Relaxed structures from a DFT study of the reaction Mg (adatom) + Ga (top layer) → Mg (top layer) + Ga (adatom) (incorporation of an adatom) on clean GaN(10-10)

They can include metastable forms and reference structures, such as a clean host or a free molecule. Learned potentials proposed many of the starting structures, and made any amorphous part.

A slab (Ga48H16MgN48), relaxed in r2SCAN+rVV10 with the first 48 atoms held:
113
Lattice="12.7076 0 0 0 10.3482 0 0 0 22.5" pbc="T T F"
H 0 4.658 6
H 3.177 4.658 6
H 6.354 4.658 6
H 9.531 4.658 6
H 0 9.832 6
H 3.177 9.832 6
H 6.354 9.832 6
H 9.531 9.832 6
H 0 2.281 6.529
H 3.177 2.281 6.529
H 6.354 2.281 6.529
H 9.531 2.281 6.529
H 0 7.455 6.529
H 3.177 7.455 6.529
H 6.354 7.455 6.529
H 9.531 7.455 6.529
Ga 0 0 7.483
Ga 3.177 0 7.483
Ga 6.354 0 7.483
Ga 9.531 0 7.483
N 0 1.949 7.483
N 3.177 1.949 7.483
N 6.354 1.949 7.483
N 9.531 1.949 7.483
Ga 0 5.174 7.483
Ga 3.177 5.174 7.483
Ga 6.354 5.174 7.483
Ga 9.531 5.174 7.483
N 0 7.123 7.483
N 3.177 7.123 7.483
N 6.354 7.123 7.483
N 9.531 7.123 7.483
Ga 1.589 2.587 8.4
Ga 4.765 2.587 8.4
Ga 7.942 2.587 8.4
Ga 11.119 2.587 8.4
N 1.589 4.536 8.4
N 4.765 4.536 8.4
N 7.942 4.536 8.4
N 11.119 4.536 8.4
Ga 1.589 7.761 8.4
Ga 4.765 7.761 8.4
Ga 7.942 7.761 8.4
Ga 11.119 7.761 8.4
N 1.589 9.71 8.4
N 4.765 9.71 8.4
N 7.942 9.71 8.4
N 11.119 9.71 8.4
N 1.6 1.928 10.224
N 4.766 1.924 10.215
N 7.931 1.928 10.224
N 11.119 1.923 10.223
Ga 1.589 5.125 10.245
Ga 4.766 5.126 10.244
Ga 7.941 5.125 10.246
Ga 11.119 5.129 10.246
N 1.585 7.095 10.218
N 4.766 7.095 10.216
N 7.946 7.095 10.218
N 11.119 7.098 10.222
Ga 1.587 10.319 10.243
Ga 4.765 10.321 10.232
Ga 7.944 10.319 10.243
Ga 11.119 10.309 10.251
Ga 0.007 2.583 11.108
Ga 3.204 2.592 11.148
Ga 6.327 2.592 11.148
Ga 9.524 2.583 11.108
Ga 3.175 7.746 11.093
Ga 6.356 7.746 11.093
Ga 0 7.762 11.104
Ga 9.531 7.762 11.104
N -0.001 4.521 11.162
N 3.178 4.528 11.157
N 6.353 4.528 11.157
N 9.532 4.52 11.162
N 0.006 9.698 11.175
N 3.188 9.685 11.162
N 6.343 9.685 11.162
N 9.525 9.698 11.175
N 3.197 1.918 12.995
N 6.333 1.918 12.995
N 9.533 1.905 13.004
N 12.706 1.905 13.004
N 0.002 7.08 12.995
N 3.171 7.075 12.985
N 6.359 7.075 12.985
N 9.529 7.08 12.995
Ga 3.15 10.336 13.024
Ga 6.381 10.336 13.024
Ga 0.005 5.127 13.084
Ga 3.198 5.098 13.083
Ga 6.333 5.098 13.083
Ga 9.526 5.127 13.084
Ga 0.001 10.312 13.103
Ga 9.529 10.312 13.103
Ga 1.606 2.719 13.625
Ga 7.924 2.719 13.624
Ga 11.119 2.732 13.634
Ga 4.765 7.843 13.612
Ga 1.589 7.898 13.626
Ga 7.942 7.898 13.625
Ga 11.119 7.895 13.632
N 1.591 4.513 13.884
N 4.765 4.526 13.9
N 7.94 4.513 13.884
N 11.119 4.524 13.892
N 1.609 9.692 13.914
N 4.765 9.661 13.944
N 7.922 9.692 13.914
N 11.119 9.685 13.906
Ga 4.765 2.674 14.084
Mg 4.761 0.513 15.563

A slab (Ga48H16MgN48), relaxed in r2SCAN+rVV10 with the first 48 atoms held:
113
Lattice="12.7076 0 0 0 10.3482 0 0 0 22.5" pbc="T T F"
H 0 4.658 6
H 3.177 4.658 6
H 6.354 4.658 6
H 9.531 4.658 6
H 0 9.832 6
H 3.177 9.832 6
H 6.354 9.832 6
H 9.531 9.832 6
H 0 2.281 6.529
H 3.177 2.281 6.529
H 6.354 2.281 6.529
H 9.531 2.281 6.529
H 0 7.455 6.529
H 3.177 7.455 6.529
H 6.354 7.455 6.529
H 9.531 7.455 6.529
Ga 0 0 7.483
Ga 3.177 0 7.483
Ga 6.354 0 7.483
Ga 9.531 0 7.483
N 0 1.949 7.483
N 3.177 1.949 7.483
N 6.354 1.949 7.483
N 9.531 1.949 7.483
Ga 0 5.174 7.483
Ga 3.177 5.174 7.483
Ga 6.354 5.174 7.483
Ga 9.531 5.174 7.483
N 0 7.123 7.483
N 3.177 7.123 7.483
N 6.354 7.123 7.483
N 9.531 7.123 7.483
Ga 1.589 2.587 8.4
Ga 4.765 2.587 8.4
Ga 7.942 2.587 8.4
Ga 11.119 2.587 8.4
N 1.589 4.536 8.4
N 4.765 4.536 8.4
N 7.942 4.536 8.4
N 11.119 4.536 8.4
Ga 1.589 7.761 8.4
Ga 4.765 7.761 8.4
Ga 7.942 7.761 8.4
Ga 11.119 7.761 8.4
N 1.589 9.71 8.4
N 4.765 9.71 8.4
N 7.942 9.71 8.4
N 11.119 9.71 8.4
N 1.604 1.934 10.235
N 4.753 1.921 10.205
N 7.948 1.926 10.21
N 11.119 1.93 10.229
Ga 4.745 5.137 10.227
Ga 7.957 5.137 10.226
N 1.588 7.092 10.222
N 4.761 7.098 10.218
N 7.948 7.096 10.217
N 11.117 7.093 10.225
Ga 1.592 10.317 10.248
Ga 4.757 10.311 10.241
Ga 7.946 10.314 10.24
Ga 11.121 10.31 10.247
Ga 1.595 5.123 10.261
Ga 11.113 5.127 10.262
Ga 0.01 2.584 11.116
Ga 6.335 2.556 11.101
Ga 9.521 2.583 11.115
N 6.356 4.504 11.096
Ga 0.001 7.759 11.109
Ga 3.171 7.765 11.11
Ga 6.354 7.78 11.078
Ga 9.532 7.759 11.11
N 6.355 9.7 11.142
Ga 3.209 2.579 11.166
N 3.193 4.521 11.194
N 9.507 4.523 11.208
N 12.704 4.521 11.179
N 0.001 9.697 11.165
N 3.175 9.7 11.169
N 9.531 9.696 11.166
N 6.335 1.905 12.919
Ga 6.326 5.143 12.898
N 0.005 1.91 13.012
N 3.222 1.928 13.047
N 9.521 1.921 13.014
N 3.173 7.068 12.996
N 6.366 7.083 12.955
N 9.519 7.067 13.015
N 12.705 7.076 13.004
Ga 0.001 5.129 13.106
Ga 3.212 5.114 13.119
Ga 9.493 5.122 13.141
Ga 0.004 10.308 13.09
Ga 3.182 10.327 13.101
Ga 6.348 10.324 13.06
Ga 9.531 10.314 13.085
Ga 11.123 2.725 13.645
Ga 1.592 7.9 13.634
Ga 4.766 7.892 13.606
Ga 7.936 7.922 13.613
Ga 11.117 7.898 13.636
Ga 7.892 2.649 13.67
Ga 1.613 2.715 13.653
N 1.6 4.513 13.905
N 11.101 4.517 13.917
N 4.842 4.569 13.949
N 1.591 9.69 13.893
N 4.775 9.675 13.871
N 7.935 9.706 13.882
N 11.117 9.689 13.888
Ga 4.814 2.559 14.044
N 7.836 4.506 13.988
Mg 6.234 4.266 15.44

A slab (Ga48H16MgN48), relaxed in r2SCAN+rVV10 with the first 48 atoms held:
113
Lattice="12.7076 0 0 0 10.3482 0 0 0 22.5" pbc="T T F"
H 0 4.658 6
H 3.177 4.658 6
H 6.354 4.658 6
H 9.531 4.658 6
H 0 9.832 6
H 3.177 9.832 6
H 6.354 9.832 6
H 9.531 9.832 6
H 0 2.281 6.529
H 3.177 2.281 6.529
H 6.354 2.281 6.529
H 9.531 2.281 6.529
H 0 7.455 6.529
H 3.177 7.455 6.529
H 6.354 7.455 6.529
H 9.531 7.455 6.529
Ga 0 0 7.483
Ga 3.177 0 7.483
Ga 6.354 0 7.483
Ga 9.531 0 7.483
N 0 1.949 7.483
N 3.177 1.949 7.483
N 6.354 1.949 7.483
N 9.531 1.949 7.483
Ga 0 5.174 7.483
Ga 3.177 5.174 7.483
Ga 6.354 5.174 7.483
Ga 9.531 5.174 7.483
N 0 7.123 7.483
N 3.177 7.123 7.483
N 6.354 7.123 7.483
N 9.531 7.123 7.483
Ga 1.589 2.587 8.4
Ga 4.765 2.587 8.4
Ga 7.942 2.587 8.4
Ga 11.119 2.587 8.4
N 1.589 4.536 8.4
N 4.765 4.536 8.4
N 7.942 4.536 8.4
N 11.119 4.536 8.4
Ga 1.589 7.761 8.4
Ga 4.765 7.761 8.4
Ga 7.942 7.761 8.4
Ga 11.119 7.761 8.4
N 1.589 9.71 8.4
N 4.765 9.71 8.4
N 7.942 9.71 8.4
N 11.119 9.71 8.4
N 1.597 1.93 10.225
N 4.764 1.922 10.212
N 7.937 1.928 10.221
N 11.119 1.925 10.223
Ga 1.59 5.128 10.248
Ga 4.763 5.135 10.238
Ga 7.943 5.129 10.244
N 1.587 7.093 10.219
N 4.765 7.098 10.218
N 7.944 7.094 10.218
N 11.119 7.095 10.221
Ga 1.589 10.315 10.244
Ga 4.764 10.309 10.243
Ga 7.943 10.314 10.243
Ga 11.119 10.308 10.246
Ga 11.118 5.13 10.252
Ga 0.006 2.584 11.109
Ga 3.199 2.577 11.136
Ga 6.333 2.573 11.127
Ga 9.525 2.584 11.108
Ga 0 7.76 11.106
Ga 3.174 7.765 11.099
Ga 6.356 7.767 11.095
Ga 9.531 7.76 11.106
N 0.002 4.521 11.171
N 3.186 4.518 11.169
N 6.347 4.516 11.156
N 9.526 4.522 11.175
N 0.001 9.697 11.163
N 3.175 9.697 11.158
N 6.355 9.696 11.155
N 9.53 9.696 11.164
N 0.003 1.908 13.002
N 3.196 1.913 12.999
N 6.339 1.909 12.979
N 9.527 1.909 13.003
Ga 6.349 5.126 13.032
N 0 7.075 12.998
N 3.171 7.076 12.986
N 6.36 7.077 12.981
N 9.529 7.073 13
Ga 0.004 5.128 13.097
Ga 3.183 5.126 13.06
Ga 9.521 5.126 13.103
Ga 0 10.309 13.088
Ga 3.171 10.316 13.08
Ga 6.359 10.315 13.074
Ga 9.531 10.309 13.087
Ga 1.606 2.716 13.635
Ga 7.92 2.71 13.631
Ga 11.119 2.725 13.636
Ga 1.588 7.903 13.626
Ga 4.765 7.9 13.606
Ga 7.942 7.904 13.623
Ga 11.118 7.898 13.632
N 1.603 4.513 13.902
N 7.915 4.511 13.914
N 11.117 4.516 13.903
N 4.773 4.564 13.942
N 1.588 9.691 13.892
N 4.767 9.686 13.867
N 7.942 9.691 13.891
N 11.119 9.688 13.892
Ga 4.771 2.534 13.965
Mg 5.028 4.171 15.872

A slab (Ga48H16MgN48), relaxed in r2SCAN+rVV10 with the first 48 atoms held:
113
Lattice="12.7076 0 0 0 10.3482 0 0 0 22.5" pbc="T T F"
H 0 4.658 6
H 3.177 4.658 6
H 6.354 4.658 6
H 9.531 4.658 6
H 0 9.832 6
H 3.177 9.832 6
H 6.354 9.832 6
H 9.531 9.832 6
H 0 2.281 6.529
H 3.177 2.281 6.529
H 6.354 2.281 6.529
H 9.531 2.281 6.529
H 0 7.455 6.529
H 3.177 7.455 6.529
H 6.354 7.455 6.529
H 9.531 7.455 6.529
Ga 0 0 7.483
Ga 3.177 0 7.483
Ga 6.354 0 7.483
Ga 9.531 0 7.483
N 0 1.949 7.483
N 3.177 1.949 7.483
N 6.354 1.949 7.483
N 9.531 1.949 7.483
Ga 0 5.174 7.483
Ga 3.177 5.174 7.483
Ga 6.354 5.174 7.483
Ga 9.531 5.174 7.483
N 0 7.123 7.483
N 3.177 7.123 7.483
N 6.354 7.123 7.483
N 9.531 7.123 7.483
Ga 1.589 2.587 8.4
Ga 4.765 2.587 8.4
Ga 7.942 2.587 8.4
Ga 11.119 2.587 8.4
N 1.589 4.536 8.4
N 4.765 4.536 8.4
N 7.942 4.536 8.4
N 11.119 4.536 8.4
Ga 1.589 7.761 8.4
Ga 4.765 7.761 8.4
Ga 7.942 7.761 8.4
Ga 11.119 7.761 8.4
N 1.589 9.71 8.4
N 4.765 9.71 8.4
N 7.942 9.71 8.4
N 11.119 9.71 8.4
N 1.596 1.929 10.224
N 4.765 1.922 10.213
N 7.936 1.929 10.222
N 11.119 1.925 10.223
Ga 1.589 5.129 10.247
Ga 4.764 5.136 10.237
Ga 7.943 5.129 10.245
N 1.587 7.094 10.219
N 4.765 7.098 10.219
N 7.944 7.094 10.219
N 11.119 7.096 10.221
Ga 1.588 10.314 10.244
Ga 4.765 10.309 10.243
Ga 7.943 10.314 10.244
Ga 11.119 10.308 10.246
Ga 11.119 5.13 10.251
Ga 0.005 2.585 11.108
Ga 3.198 2.577 11.132
Ga 6.334 2.575 11.129
Ga 9.526 2.584 11.108
Ga 0 7.76 11.106
Ga 3.174 7.766 11.1
Ga 6.356 7.767 11.098
Ga 9.531 7.76 11.107
N 0.003 4.522 11.171
N 3.186 4.518 11.164
N 6.346 4.517 11.158
N 9.527 4.522 11.173
N 0.001 9.696 11.163
N 3.175 9.698 11.158
N 6.355 9.697 11.156
N 9.53 9.696 11.163
N 0.002 1.908 13.002
N 3.193 1.914 12.994
N 6.339 1.912 12.986
N 9.529 1.908 13.002
Ga 6.353 5.125 13.038
N 0 7.075 12.999
N 3.173 7.075 12.987
N 6.358 7.075 12.984
N 9.53 7.075 12.999
Ga 0.005 5.128 13.098
Ga 3.179 5.125 13.052
Ga 9.523 5.128 13.101
Ga 0 10.308 13.087
Ga 3.173 10.317 13.08
Ga 6.358 10.317 13.078
Ga 9.531 10.309 13.087
Ga 1.605 2.715 13.633
Ga 7.924 2.713 13.631
Ga 11.119 2.725 13.637
Ga 1.589 7.903 13.627
Ga 4.765 7.9 13.609
Ga 7.941 7.903 13.626
Ga 11.119 7.898 13.633
Ga 4.767 2.555 13.949
N 1.604 4.512 13.904
N 7.921 4.511 13.908
N 11.118 4.516 13.901
N 4.769 4.555 13.934
N 1.589 9.691 13.891
N 4.766 9.686 13.87
N 7.941 9.691 13.89
N 11.119 9.689 13.89
Mg 4.892 4.264 15.907

A slab (Ga48H16MgN48), relaxed in r2SCAN+rVV10 with the first 48 atoms held:
113
Lattice="12.7076 0 0 0 10.3482 0 0 0 22.5" pbc="T T F"
H 0 4.658 6
H 3.177 4.658 6
H 6.354 4.658 6
H 9.531 4.658 6
H 0 9.832 6
H 3.177 9.832 6
H 6.354 9.832 6
H 9.531 9.832 6
H 0 2.281 6.529
H 3.177 2.281 6.529
H 6.354 2.281 6.529
H 9.531 2.281 6.529
H 0 7.455 6.529
H 3.177 7.455 6.529
H 6.354 7.455 6.529
H 9.531 7.455 6.529
Ga 0 0 7.483
Ga 3.177 0 7.483
Ga 6.354 0 7.483
Ga 9.531 0 7.483
N 0 1.949 7.483
N 3.177 1.949 7.483
N 6.354 1.949 7.483
N 9.531 1.949 7.483
Ga 0 5.174 7.483
Ga 3.177 5.174 7.483
Ga 6.354 5.174 7.483
Ga 9.531 5.174 7.483
N 0 7.123 7.483
N 3.177 7.123 7.483
N 6.354 7.123 7.483
N 9.531 7.123 7.483
Ga 1.589 2.587 8.4
Ga 4.765 2.587 8.4
Ga 7.942 2.587 8.4
Ga 11.119 2.587 8.4
N 1.589 4.536 8.4
N 4.765 4.536 8.4
N 7.942 4.536 8.4
N 11.119 4.536 8.4
Ga 1.589 7.761 8.4
Ga 4.765 7.761 8.4
Ga 7.942 7.761 8.4
Ga 11.119 7.761 8.4
N 1.589 9.71 8.4
N 4.765 9.71 8.4
N 7.942 9.71 8.4
N 11.119 9.71 8.4
N 1.589 1.93 10.214
N 4.765 1.926 10.219
N 7.942 1.93 10.214
N 11.119 1.924 10.217
Ga 1.589 5.129 10.247
Ga 4.766 5.134 10.236
Ga 7.942 5.129 10.247
Ga 11.119 5.131 10.25
N 1.59 7.093 10.222
N 4.765 7.095 10.219
N 7.94 7.094 10.222
N 11.119 7.097 10.221
Ga 1.587 10.316 10.242
Ga 4.765 10.313 10.243
Ga 7.944 10.316 10.242
Ga 11.119 10.308 10.246
Ga 0.001 2.581 11.104
Ga 3.185 2.565 11.141
Ga 6.346 2.565 11.141
Ga 9.53 2.581 11.104
Ga 0.001 7.764 11.105
Ga 3.179 7.767 11.103
Ga 6.352 7.767 11.102
Ga 9.53 7.764 11.105
N 0.003 4.521 11.172
N 3.192 4.518 11.173
N 6.339 4.518 11.173
N 9.527 4.521 11.172
N 0.001 9.699 11.165
N 3.175 9.694 11.153
N 6.355 9.694 11.153
N 9.53 9.699 11.165
N 3.117 1.907 12.974
N 6.413 1.907 12.974
N 9.55 1.91 12.996
N 12.688 1.91 12.996
Ga 3.165 5.126 13.044
Ga 6.365 5.126 13.044
N 0 7.08 12.994
N 3.189 7.087 12.998
N 6.342 7.087 12.998
N 9.531 7.08 12.995
Ga 0.001 5.138 13.095
Ga 9.53 5.138 13.096
Ga 3.149 10.336 13.062
Ga 6.382 10.336 13.062
Ga 9.532 10.312 13.093
Ga 12.706 10.311 13.092
Ga 1.575 2.726 13.612
Ga 7.956 2.726 13.612
Ga 11.119 2.737 13.637
Ga 1.589 7.901 13.629
Ga 7.942 7.901 13.629
Ga 11.119 7.902 13.633
Ga 4.765 7.954 13.652
Mg 4.765 2.561 13.873
N 1.599 4.525 13.909
N 7.931 4.526 13.91
N 11.12 4.528 13.907
N 1.585 9.686 13.898
N 7.945 9.686 13.898
N 11.119 9.69 13.897
N 4.765 9.752 13.873
N 4.765 4.58 14.016
Ga 4.768 5.536 15.644

A slab (Ga48H16MgN48), relaxed in r2SCAN+rVV10 with the first 48 atoms held:
113
Lattice="12.7076 0 0 0 10.3482 0 0 0 22.5" pbc="T T F"
H 0 4.658 6
H 3.177 4.658 6
H 6.354 4.658 6
H 9.531 4.658 6
H 0 9.832 6
H 3.177 9.832 6
H 6.354 9.832 6
H 9.531 9.832 6
H 0 2.281 6.529
H 3.177 2.281 6.529
H 6.354 2.281 6.529
H 9.531 2.281 6.529
H 0 7.455 6.529
H 3.177 7.455 6.529
H 6.354 7.455 6.529
H 9.531 7.455 6.529
Ga 0 0 7.483
Ga 3.177 0 7.483
Ga 6.354 0 7.483
Ga 9.531 0 7.483
N 0 1.949 7.483
N 3.177 1.949 7.483
N 6.354 1.949 7.483
N 9.531 1.949 7.483
Ga 0 5.174 7.483
Ga 3.177 5.174 7.483
Ga 6.354 5.174 7.483
Ga 9.531 5.174 7.483
N 0 7.123 7.483
N 3.177 7.123 7.483
N 6.354 7.123 7.483
N 9.531 7.123 7.483
Ga 1.589 2.587 8.4
Ga 4.765 2.587 8.4
Ga 7.942 2.587 8.4
Ga 11.119 2.587 8.4
N 1.589 4.536 8.4
N 4.765 4.536 8.4
N 7.942 4.536 8.4
N 11.119 4.536 8.4
Ga 1.589 7.761 8.4
Ga 4.765 7.761 8.4
Ga 7.942 7.761 8.4
Ga 11.119 7.761 8.4
N 1.589 9.71 8.4
N 4.765 9.71 8.4
N 7.942 9.71 8.4
N 11.119 9.71 8.4
N 1.589 1.93 10.214
N 4.765 1.925 10.219
N 7.942 1.93 10.214
N 11.119 1.924 10.218
Ga 1.589 5.129 10.247
Ga 4.765 5.134 10.235
Ga 7.942 5.129 10.247
Ga 11.119 5.131 10.25
N 1.591 7.094 10.223
N 4.765 7.095 10.219
N 7.94 7.094 10.223
N 11.119 7.097 10.221
Ga 1.587 10.316 10.242
Ga 4.765 10.313 10.242
Ga 7.944 10.316 10.242
Ga 11.119 10.308 10.246
Ga 0.001 2.581 11.104
Ga 3.185 2.564 11.142
Ga 6.346 2.564 11.142
Ga 9.53 2.581 11.104
Ga 0.001 7.764 11.105
Ga 3.18 7.767 11.104
Ga 6.35 7.767 11.104
Ga 9.53 7.764 11.105
N 0.003 4.521 11.172
N 3.192 4.517 11.172
N 6.339 4.517 11.172
N 9.527 4.521 11.172
N 0.001 9.699 11.165
N 3.175 9.695 11.153
N 6.355 9.695 11.153
N 9.53 9.699 11.165
N 3.118 1.907 12.975
N 6.413 1.907 12.975
N 9.55 1.91 12.996
N 12.688 1.91 12.996
Ga 3.163 5.126 13.04
Ga 6.367 5.125 13.04
N 0 7.08 12.994
N 3.19 7.087 12.999
N 6.341 7.087 12.999
N 9.531 7.08 12.994
Ga 0.001 5.138 13.095
Ga 9.53 5.138 13.095
Ga 3.149 10.336 13.062
Ga 6.382 10.336 13.062
Ga 9.532 10.311 13.092
Ga 12.706 10.311 13.092
Ga 1.575 2.726 13.612
Ga 7.955 2.726 13.612
Ga 11.119 2.737 13.637
Ga 1.589 7.901 13.629
Ga 7.942 7.901 13.629
Ga 11.119 7.902 13.633
Ga 4.765 7.952 13.669
Mg 4.765 2.56 13.877
N 1.599 4.526 13.909
N 7.931 4.526 13.909
N 11.119 4.528 13.907
N 1.585 9.686 13.898
N 7.945 9.686 13.898
N 11.119 9.69 13.898
N 4.765 9.752 13.874
N 4.765 4.579 14.015
Ga 4.767 5.606 15.596

A slab (Ga48H16MgN48), relaxed in r2SCAN+rVV10 with the first 48 atoms held:
113
Lattice="12.7076 0 0 0 10.3482 0 0 0 22.5" pbc="T T F"
H 0 4.658 6
H 3.177 4.658 6
H 6.354 4.658 6
H 9.531 4.658 6
H 0 9.832 6
H 3.177 9.832 6
H 6.354 9.832 6
H 9.531 9.832 6
H 0 2.281 6.529
H 3.177 2.281 6.529
H 6.354 2.281 6.529
H 9.531 2.281 6.529
H 0 7.455 6.529
H 3.177 7.455 6.529
H 6.354 7.455 6.529
H 9.531 7.455 6.529
Ga 0 0 7.483
Ga 3.177 0 7.483
Ga 6.354 0 7.483
Ga 9.531 0 7.483
N 0 1.949 7.483
N 3.177 1.949 7.483
N 6.354 1.949 7.483
N 9.531 1.949 7.483
Ga 0 5.174 7.483
Ga 3.177 5.174 7.483
Ga 6.354 5.174 7.483
Ga 9.531 5.174 7.483
N 0 7.123 7.483
N 3.177 7.123 7.483
N 6.354 7.123 7.483
N 9.531 7.123 7.483
Ga 1.589 2.587 8.4
Ga 4.765 2.587 8.4
Ga 7.942 2.587 8.4
Ga 11.119 2.587 8.4
N 1.589 4.536 8.4
N 4.765 4.536 8.4
N 7.942 4.536 8.4
N 11.119 4.536 8.4
Ga 1.589 7.761 8.4
Ga 4.765 7.761 8.4
Ga 7.942 7.761 8.4
Ga 11.119 7.761 8.4
N 1.589 9.71 8.4
N 4.765 9.71 8.4
N 7.942 9.71 8.4
N 11.119 9.71 8.4
N 1.597 1.929 10.224
N 4.765 1.927 10.223
N 7.934 1.929 10.224
N 11.119 1.922 10.219
Ga 1.593 5.122 10.248
Ga 4.765 5.121 10.249
Ga 7.938 5.122 10.248
Ga 11.119 5.131 10.245
N 1.582 7.094 10.212
N 4.765 7.094 10.216
N 7.949 7.094 10.212
N 11.119 7.099 10.219
Ga 1.583 10.322 10.241
Ga 4.765 10.327 10.23
Ga 7.948 10.322 10.241
Ga 11.119 10.308 10.252
Ga 0.003 2.584 11.108
Ga 9.528 2.584 11.108
Ga -0.001 7.76 11.102
Ga 3.17 7.756 11.082
Ga 6.361 7.756 11.081
Ga 9.531 7.76 11.102
Ga 3.194 2.58 11.16
Ga 6.337 2.58 11.16
N 3.179 4.519 11.166
N 6.351 4.519 11.166
N 9.533 4.521 11.161
N 12.706 4.521 11.161
N 0.006 9.698 11.177
N 3.188 9.693 11.159
N 6.343 9.692 11.157
N 9.524 9.698 11.177
N 3.169 1.895 13.017
N 6.362 1.895 13.016
N 9.544 1.907 13
N 12.694 1.907 13
N 3.131 7.102 12.95
N 6.399 7.102 12.95
N 9.536 7.081 12.991
N 12.702 7.081 12.991
Ga 3.128 10.329 13.019
Ga 6.403 10.329 13.016
Ga 0.004 5.13 13.083
Ga 3.192 5.132 13.09
Ga 6.339 5.131 13.09
Ga 9.527 5.13 13.083
Ga 9.535 10.318 13.107
Ga 12.704 10.318 13.107
Ga 1.593 2.718 13.621
Ga 7.938 2.718 13.621
Ga 11.119 2.74 13.638
Ga 4.765 7.71 13.626
Ga 1.569 7.91 13.624
Ga 7.961 7.91 13.624
Ga 11.119 7.897 13.633
Mg 4.765 2.796 13.917
N 1.588 4.512 13.88
N 7.943 4.512 13.88
N 11.119 4.531 13.894
N 4.766 9.592 13.932
N 1.599 9.698 13.93
N 7.931 9.698 13.93
N 11.119 9.685 13.911
N 4.766 4.759 13.995
Ga 4.78 0.059 15.662

A slab (Ga48H16MgN48), relaxed in r2SCAN+rVV10 with the first 48 atoms held:
113
Lattice="12.7076 0 0 0 10.3482 0 0 0 22.5" pbc="T T F"
H 0 4.658 6
H 3.177 4.658 6
H 6.354 4.658 6
H 9.531 4.658 6
H 0 9.832 6
H 3.177 9.832 6
H 6.354 9.832 6
H 9.531 9.832 6
H 0 2.281 6.529
H 3.177 2.281 6.529
H 6.354 2.281 6.529
H 9.531 2.281 6.529
H 0 7.455 6.529
H 3.177 7.455 6.529
H 6.354 7.455 6.529
H 9.531 7.455 6.529
Ga 0 0 7.483
Ga 3.177 0 7.483
Ga 6.354 0 7.483
Ga 9.531 0 7.483
N 0 1.949 7.483
N 3.177 1.949 7.483
N 6.354 1.949 7.483
N 9.531 1.949 7.483
Ga 0 5.174 7.483
Ga 3.177 5.174 7.483
Ga 6.354 5.174 7.483
Ga 9.531 5.174 7.483
N 0 7.123 7.483
N 3.177 7.123 7.483
N 6.354 7.123 7.483
N 9.531 7.123 7.483
Ga 1.589 2.587 8.4
Ga 4.765 2.587 8.4
Ga 7.942 2.587 8.4
Ga 11.119 2.587 8.4
N 1.589 4.536 8.4
N 4.765 4.536 8.4
N 7.942 4.536 8.4
N 11.119 4.536 8.4
Ga 1.589 7.761 8.4
Ga 4.765 7.761 8.4
Ga 7.942 7.761 8.4
Ga 11.119 7.761 8.4
N 1.589 9.71 8.4
N 4.765 9.71 8.4
N 7.942 9.71 8.4
N 11.119 9.71 8.4
N 1.594 1.927 10.218
N 4.768 1.924 10.226
N 7.938 1.934 10.221
N 11.117 1.924 10.222
Ga 7.93 5.123 10.248
Ga 11.127 5.13 10.241
N 1.586 7.094 10.216
N 4.761 7.092 10.214
N 7.945 7.094 10.216
N 11.124 7.1 10.218
Ga 4.752 10.317 10.24
Ga 7.937 10.33 10.228
Ga 11.13 10.314 10.241
Ga 1.601 5.123 10.253
Ga 4.757 5.118 10.253
Ga 1.594 10.317 10.252
Ga 0.009 2.583 11.108
Ga 9.527 2.595 11.098
Ga 6.345 7.746 11.084
Ga 0.009 7.763 11.102
Ga 3.173 7.757 11.106
Ga 9.535 7.754 11.08
Ga 3.19 2.577 11.167
Ga 6.337 2.589 11.156
N -0.001 4.521 11.161
N 3.179 4.519 11.175
N 6.351 4.525 11.17
N 9.534 4.527 11.155
N 3.181 9.69 11.171
N 6.364 9.684 11.151
N 9.518 9.694 11.163
N 12.704 9.7 11.178
N 3.138 1.89 12.997
N 6.408 1.888 13
N 9.541 1.912 13.005
N 12.69 1.908 13
N 3.164 7.089 12.981
N 6.353 7.102 12.971
N 9.546 7.095 12.981
N 12.705 7.083 12.99
Ga 6.304 10.333 12.998
Ga 9.582 10.329 13.018
Ga 0.012 5.133 13.081
Ga 3.22 5.117 13.128
Ga 6.294 5.118 13.112
Ga 9.537 5.134 13.067
Ga 0.008 10.318 13.108
Ga 3.162 10.327 13.099
Ga 1.595 2.727 13.622
Ga 11.127 2.747 13.634
Ga 7.939 2.759 13.622
Ga 7.941 7.832 13.584
Ga 1.591 7.896 13.633
Ga 4.748 7.876 13.646
Ga 11.137 7.906 13.627
Mg 4.76 2.668 13.92
N 1.585 4.52 13.889
N 11.118 4.538 13.889
N 7.945 4.552 13.869
N 1.582 9.681 13.922
N 4.783 9.688 13.912
N 7.951 9.665 13.939
N 11.103 9.697 13.921
N 4.767 4.621 14.004
Ga 7.862 0.147 15.679
